Relaxed crystal structures

Cr2SnBi4 (P4/mmm), relaxed in r2SCAN+rVV10:
{"group": "P4/mmm", "cell": {"a": 3.286, "c": 17.422}, "sites": [["Cr", "2g", 0, 0, 0.1006], ["Sn", "1c", 0.5, 0.5, 0], ["Bi", "2h", 0.5, 0.5, 0.2163], ["Bi", "2h", 0.5, 0.5, 0.4094]]}

Cr2SnBi4 (P3m1), relaxed in r2SCAN+rVV10:
{"group": "P3m1", "cell": {"a": 4.524, "c": 10.847}, "sites": [["Sn", "1b", "1/3", "2/3", 0], ["Cr", "1a", 0, 0, 0.1184], ["Cr", "1a", 0, 0, 0.8845], ["Bi", "1c", "2/3", "1/3", 0.2159], ["Bi", "1c", "2/3", "1/3", 0.7752], ["Bi", "1a", 0, 0, 0.4136], ["Bi", "1b", "1/3", "2/3", 0.5756]]}

Cr2SnBi (P-6m2), relaxed in r2SCAN+rVV10:
{"group": "P-6m2", "cell": {"a": 4.259, "c": 5.584}, "sites": [["Cr", "2g", 0, 0, 0.2431], ["Sn", "1c", "1/3", "2/3", 0], ["Bi", "1f", "2/3", "1/3", 0.5]]}

Cr2SnBi4 (P-3m1), relaxed in r2SCAN+rVV10:
{"group": "P-3m1", "cell": {"a": 4.354, "c": 130.122}, "sites": [["Cr", "2d", "2/3", "1/3", 0.0032], ["Cr", "2c", 0, 0, 0.0097], ["Cr", "2d", "1/3", "2/3", 0.0162], ["Cr", "2d", "2/3", "1/3", 0.0226], ["Cr", "2c", 0, 0, 0.0291], ["Cr", "2d", "1/3", "2/3", 0.0355], ["Cr", "2d", "2/3", "1/3", 0.0421], ["Cr", "2c", 0, 0, 0.0485], ["Cr", "2d", "1/3", "2/3", 0.0547], ["Cr", "2d", "2/3", "1/3", 0.0617], ["Cr", "2c", 0, 0, 0.0674], ["Sn", "2d", "1/3", "2/3", 0.076], ["Sn", "2c", 0, 0, 0.0901], ["Sn", "2d", "2/3", "1/3", 0.1037], ["Sn", "2c", 0, 0, 0.1179], ["Sn", "2d", "1/3", "2/3", 0.1301], ["Bi", "2d", "2/3", "1/3", 0.1463], ["Bi", "2c", 0, 0, 0.1603], ["Bi", "2d", "1/3", "2/3", 0.1787], ["Bi", "2d", "2/3", "1/3", 0.192], ["Bi", "2c", 0, 0, 0.2113], ["Bi", "2d", "1/3", "2/3", 0.2244], ["Bi", "2d", "2/3", "1/3", 0.2439], ["Bi", "2c", 0, 0, 0.257], ["Bi", "2d", "1/3", "2/3", 0.2767], ["Bi", "2d", "2/3", "1/3", 0.2897], ["Bi", "2c", 0, 0, 0.3094], ["Bi", "2d", "1/3", "2/3", 0.3224], ["Bi", "2d", "2/3", "1/3", 0.3421], ["Bi", "2c", 0, 0, 0.3551], ["Bi", "2d", "1/3", "2/3", 0.3748], ["Bi", "2d", "2/3", "1/3", 0.3878], ["Bi", "2c", 0, 0, 0.4073], ["Bi", "2d", "1/3", "2/3", 0.4205], ["Bi", "2d", "2/3", "1/3", 0.4393], ["Bi", "2c", 0, 0, 0.4529], ["Bi", "2d", "1/3", "2/3", 0.4705], ["Bi", "2d", "2/3", "1/3", 0.4851], ["Sn", "1b", 0, 0, 0.5]]}

Cr2SnBi4 (P-1), relaxed in r2SCAN+rVV10:
{"group": "P-1", "cell": {"a": 6.705, "b": 6.672, "c": 43.833, "alpha": 89.39, "beta": 88.88, "gamma": 88.95}, "sites": [["Bi", "2i", 0.2405, 0.2424, 0.0356], ["Bi", "2i", 0.7399, 0.7419, 0.0348], ["Bi", "2i", 0.2811, 0.7804, 0.0391], ["Bi", "2i", 0.7812, 0.2808, 0.0389], ["Bi", "2i", 0.7613, 0.266, 0.1093], ["Bi", "2i", 0.2619, 0.7649, 0.1094], ["Bi", "2i", 0.8022, 0.804, 0.1129], ["Bi", "2i", 0.3033, 0.3045, 0.1135], ["Bi", "2i", 0.2845, 0.2881, 0.1845], ["Bi", "2i", 0.7838, 0.7885, 0.1831], ["Bi", "2i", 0.3246, 0.8255, 0.188], ["Bi", "2i", 0.825, 0.327, 0.1874], ["Bi", "2i", 0.8, 0.3128, 0.2576], ["Bi", "2i", 0.3051, 0.8083, 0.2581], ["Bi", "2i", 0.8462, 0.8499, 0.2604], ["Bi", "2i", 0.3417, 0.3456, 0.2605], ["Bi", "2i", 0.3215, 0.2899, 0.3331], ["Bi", "2i", 0.8384, 0.8382, 0.3306], ["Bi", "2i", 0.3916, 0.7496, 0.3393], ["Bi", "2i", 0.8697, 0.3806, 0.3364], ["Sn", "2i", 0.2649, 0.2528, 0.4056], ["Sn", "2i", 0.4619, 0.6583, 0.4057], ["Sn", "2i", 0.6625, 0.0555, 0.4064], ["Sn", "2i", 0.8622, 0.4533, 0.4045], ["Sn", "2i", 0.0613, 0.8579, 0.4043], ["Cr", "2i", 0.7565, 0.7505, 0.4496], ["Cr", "2i", 0.9562, 0.1559, 0.4498], ["Cr", "2i", 0.156, 0.554, 0.4488], ["Cr", "2i", 0.3554, 0.9502, 0.4502], ["Cr", "2i", 0.5581, 0.3561, 0.4496], ["Cr", "2i", 0.2525, 0.2513, 0.4825], ["Cr", "2i", 0.4519, 0.6511, 0.483], ["Cr", "2i", 0.6523, 0.051, 0.4823], ["Cr", "2i", 0.8527, 0.4515, 0.4831], ["Cr", "2i", 0.0515, 0.8512, 0.4825]]}

Cr2Sn (P4/nmm), relaxed in r2SCAN+rVV10:
{"group": "P4/nmm", "origin": 2, "cell": {"a": 3.055, "c": 11.275}, "sites": [["Cr", "2c", 0.25, 0.25, 0.0678], ["Cr", "2c", 0.25, 0.25, 0.808], ["Sn", "2c", 0.25, 0.25, 0.3634]]}

Cr2SnBi4 (P-1), relaxed in r2SCAN+rVV10:
{"group": "P-1", "cell": {"a": 5.086, "b": 4.343, "c": 89.84, "alpha": 88.04, "beta": 93.31, "gamma": 89.9}, "sites": [["Bi", "2i", 0.7937, 0.2502, 0.0002], ["Bi", "2i", 0.7598, 0.2253, 0.0356], ["Bi", "2i", 0.3476, 0.7255, 0.0363], ["Bi", "2i", 0.9019, 0.2009, 0.0721], ["Bi", "2i", 0.3145, 0.7004, 0.0718], ["Bi", "2i", 0.8687, 0.1764, 0.1075], ["Bi", "2i", 0.4567, 0.6765, 0.1083], ["Bi", "2i", 1.0103, 0.1521, 0.1439], ["Bi", "2i", 0.4233, 0.6516, 0.1437], ["Bi", "2i", 0.9766, 0.1279, 0.1794], ["Bi", "2i", 0.5645, 0.6278, 0.1803], ["Bi", "2i", 0.1184, 0.104, 0.2157], ["Bi", "2i", 0.5314, 0.6034, 0.2158], ["Bi", "2i", 0.0846, 0.0808, 0.2512], ["Bi", "2i", 0.6719, 0.5802, 0.2525], ["Bi", "2i", 0.2268, 0.0574, 0.2872], ["Bi", "2i", 0.6399, 0.5566, 0.288], ["Bi", "2i", 0.1895, 0.0329, 0.3229], ["Bi", "2i", 0.7792, 0.5335, 0.3252], ["Bi", "2i", 0.3258, 0.0121, 0.3579], ["Sn", "2i", 0.7206, 0.5068, 0.3592], ["Sn", "2i", 0.4009, 0.2821, 0.3955], ["Sn", "2i", 1.0257, 0.7574, 0.3851], ["Sn", "2i", 0.176, 0.302, 0.4247], ["Sn", "2i", 0.6903, 0.7774, 0.4117], ["Cr", "2i", -0.0712, 0.7938, 0.4398], ["Cr", "2i", 0.4292, 0.7903, 0.4401], ["Cr", "2i", 0.1101, 0.2817, 0.4538], ["Cr", "2i", 0.6109, 0.2828, 0.4526], ["Cr", "2i", 0.2945, 0.7732, 0.4666], ["Cr", "2i", 0.7947, 0.7734, 0.4665], ["Cr", "2i", -0.0238, 0.264, 0.4799], ["Cr", "2i", 0.4779, 0.2642, 0.4799], ["Cr", "2i", 0.159, 0.7547, 0.4933], ["Cr", "2i", 0.6591, 0.7547, 0.4933]]}

Cr2SnBi4 (P4/mbm), relaxed in r2SCAN+rVV10:
{"group": "P4/mbm", "cell": {"a": 6.903, "c": 15.096}, "sites": [["Sn", "4g", 0.1597, 0.6597, 0], ["Bi", "8k", 0.3381, 0.8381, 0.1895], ["Bi", "8k", 0.1642, 0.6642, 0.3967], ["Cr", "4e", 0, 0, 0.088], ["Cr", "4e", 0, 0, 0.2992]]}

Cr2SnBi4 (P-3m1), relaxed in r2SCAN+rVV10:
{"group": "P-3m1", "cell": {"a": 4.391, "c": 132}, "sites": [["Cr", "2d", "2/3", "1/3", 0.0032], ["Cr", "2c", 0, 0, 0.0095], ["Cr", "2d", "1/3", "2/3", 0.0159], ["Cr", "2d", "2/3", "1/3", 0.0223], ["Cr", "2c", 0, 0, 0.0286], ["Cr", "2d", "1/3", "2/3", 0.035], ["Cr", "2d", "2/3", "1/3", 0.0414], ["Cr", "2c", 0, 0, 0.0477], ["Cr", "2d", "1/3", "2/3", 0.054], ["Cr", "2d", "2/3", "1/3", 0.0605], ["Cr", "2c", 0, 0, 0.0661], ["Sn", "2d", "1/3", "2/3", 0.0752], ["Sn", "2d", "2/3", "1/3", 0.0872], ["Sn", "2d", "2/3", "1/3", 0.1094], ["Sn", "2c", 0, 0, 0.1178], ["Sn", "2c", 0, 0, 0.1392], ["Bi", "2d", "1/3", "2/3", 0.1501], ["Bi", "2c", 0, 0, 0.1712], ["Bi", "2d", "2/3", "1/3", 0.1838], ["Bi", "2d", "1/3", "2/3", 0.2032], ["Bi", "2c", 0, 0, 0.2158], ["Bi", "2d", "2/3", "1/3", 0.235], ["Bi", "2d", "1/3", "2/3", 0.2476], ["Bi", "2c", 0, 0, 0.2668], ["Bi", "2d", "2/3", "1/3", 0.2794], ["Bi", "2d", "1/3", "2/3", 0.2985], ["Bi", "2c", 0, 0, 0.3112], ["Bi", "2d", "2/3", "1/3", 0.3303], ["Bi", "2d", "1/3", "2/3", 0.3429], ["Bi", "2c", 0, 0, 0.362], ["Bi", "2d", "2/3", "1/3", 0.3747], ["Bi", "2d", "1/3", "2/3", 0.3936], ["Bi", "2c", 0, 0, 0.4064], ["Bi", "2d", "2/3", "1/3", 0.4251], ["Bi", "2d", "1/3", "2/3", 0.4381], ["Bi", "2c", 0, 0, 0.4562], ["Bi", "2d", "2/3", "1/3", 0.4696], ["Bi", "2d", "1/3", "2/3", 0.4866], ["Sn", "1b", 0, 0, 0.5]]}

Cr2SnBi4 (P21/m), relaxed in r2SCAN+rVV10:
{"group": "P2_1/m", "cell": {"a": 5.052, "b": 4.332, "c": 91.498, "beta": 98.04}, "sites": [["Bi", "2e", 0.789, 0.25, -0.0008], ["Bi", "2e", 0.7566, 0.25, 0.0367], ["Bi", "2e", 0.3345, 0.75, 0.0351], ["Bi", "2e", 0.8798, 0.25, 0.0709], ["Bi", "2e", 0.3019, 0.75, 0.0725], ["Bi", "2e", 0.8463, 0.25, 0.1084], ["Bi", "2e", 0.4243, 0.75, 0.1068], ["Bi", "2e", 0.9684, 0.25, 0.1427], ["Bi", "2e", 0.3904, 0.75, 0.1443], ["Bi", "2e", 0.9313, 0.25, 0.1801], ["Bi", "2e", 0.5095, 0.75, 0.1785], ["Bi", "2e", 1.0495, 0.25, 0.2144], ["Bi", "2e", 0.4714, 0.75, 0.216], ["Bi", "2e", 1.0058, 0.25, 0.2517], ["Bi", "2e", 0.5841, 0.75, 0.2503], ["Bi", "2e", 0.1171, 0.25, 0.2861], ["Bi", "2e", 0.5377, 0.75, 0.2876], ["Bi", "2e", 1.0857, 0.25, 0.3227], ["Sn", "2e", 0.6833, 0.75, 0.3207], ["Sn", "2e", 0.2097, 0.25, 0.356], ["Bi", "2e", 0.6116, 0.75, 0.3545], ["Bi", "2e", 0.2189, 0.25, 0.391], ["Sn", "2e", 0.8143, 0.75, 0.3867], ["Sn", "2e", 0.0188, 0.25, 0.4248], ["Sn", "2e", 0.5622, 0.75, 0.4134], ["Cr", "2e", 0.3569, 0.75, 0.44], ["Cr", "2e", 0.8627, 0.75, 0.4412], ["Cr", "2e", 0.2261, 0.25, 0.454], ["Cr", "2e", 0.7219, 0.25, 0.4532], ["Cr", "2e", 0.0885, 0.75, 0.467], ["Cr", "2e", 0.5868, 0.75, 0.4668], ["Cr", "2e", 0.4524, 0.25, 0.4801], ["Cr", "2e", 0.951, 0.25, 0.48], ["Cr", "2e", 0.3173, 0.75, 0.4934], ["Cr", "2e", 0.8173, 0.75, 0.4934]]}

Cr2SnBi4 (P21/m), relaxed in r2SCAN+rVV10:
{"group": "P2_1/m", "cell": {"a": 4.484, "b": 4.488, "c": 57.131, "beta": 90.12}, "sites": [["Cr", "2e", 0.0003, 0.25, 0.0128], ["Cr", "2e", 0.001, 0.25, 0.0637], ["Cr", "2e", 0.4978, 0.25, 0.9364], ["Cr", "2e", 0.4997, 0.25, 0.9873], ["Cr", "2e", 0.5009, 0.25, 0.0389], ["Cr", "2e", 0.9991, 0.25, 0.9612], ["Sn", "2e", 0.5012, 0.25, 0.0944], ["Sn", "2e", 0.5181, 0.25, 0.1481], ["Sn", "2e", 0.9956, 0.25, 0.9054], ["Bi", "2e", 0.0006, 0.25, 0.8537], ["Bi", "2e", 0.5747, 0.25, 0.2014], ["Bi", "2e", 0.6586, 0.25, 0.2658], ["Bi", "2e", 0.6801, 0.25, 0.3188], ["Bi", "2e", 0.7283, 0.25, 0.3847], ["Bi", "2e", 0.7322, 0.25, 0.4372], ["Bi", "2e", 0.7547, 0.25, 0.5035], ["Bi", "2e", 0.7569, 0.25, 0.5559], ["Bi", "2e", 0.7869, 0.25, 0.6218], ["Bi", "2e", 0.7967, 0.25, 0.6744], ["Bi", "2e", 0.8695, 0.25, 0.7388], ["Bi", "2e", 0.8855, 0.25, 0.7917]]}
